Relaxed point defects in Sc (P63/mmc)

Each is one defect in a periodic cell, named by the atoms that it adds and removes. Nearby atoms may have rearranged, and its site needn't be the most stable one. Unless it was free, the lattice is the bulk crystal's, which may come from another functional.

One Sc vacancy (Sc47, net moment 31.9 μB), relaxed in r2SCAN:
47
Lattice="0 0 10.6658 9.8619 5.6938 0 -9.8619 5.6938 0" pbc="T T T"
Sc -3.289 1.94 1.333
Sc 3.289 1.94 1.333
Sc -1.681 4.725 1.333
Sc 1.681 4.725 1.333
Sc -4.959 4.761 1.333
Sc 4.959 4.761 1.333
Sc -3.287 7.592 1.333
Sc 0 7.56 1.333
Sc 3.287 7.592 1.333
Sc -1.608 10.416 1.333
Sc 1.608 10.416 1.333
Sc -1.622 0.961 3.977
Sc 1.622 0.961 3.977
Sc -3.314 3.811 4.015
Sc 0 3.771 3.977
Sc 3.314 3.811 4.015
Sc -1.645 6.624 3.995
Sc 1.645 6.624 3.995
Sc -4.946 6.653 3.995
Sc 4.946 6.653 3.995
Sc -3.271 9.497 3.995
Sc 0 9.459 4.015
Sc 3.271 9.497 3.995
Sc -3.279 1.893 6.666
Sc 0 1.898 6.666
Sc 3.279 1.893 6.666
Sc -4.939 4.75 6.666
Sc -1.636 4.74 6.666
Sc 1.636 4.74 6.666
Sc 4.939 4.75 6.666
Sc -8.218 4.754 6.666
Sc 8.218 4.754 6.666
Sc -3.287 7.592 6.666
Sc 0 7.582 6.666
Sc 3.287 7.592 6.666
Sc -3.314 3.811 9.318
Sc 3.314 3.811 9.318
Sc -1.645 6.624 9.337
Sc 1.645 6.624 9.337
Sc -4.946 6.653 9.337
Sc 4.946 6.653 9.337
Sc -3.271 9.497 9.337
Sc 0 9.459 9.318
Sc 3.271 9.497 9.337
Sc -1.622 0.961 9.356
Sc 1.622 0.961 9.356
Sc 0 3.771 9.356
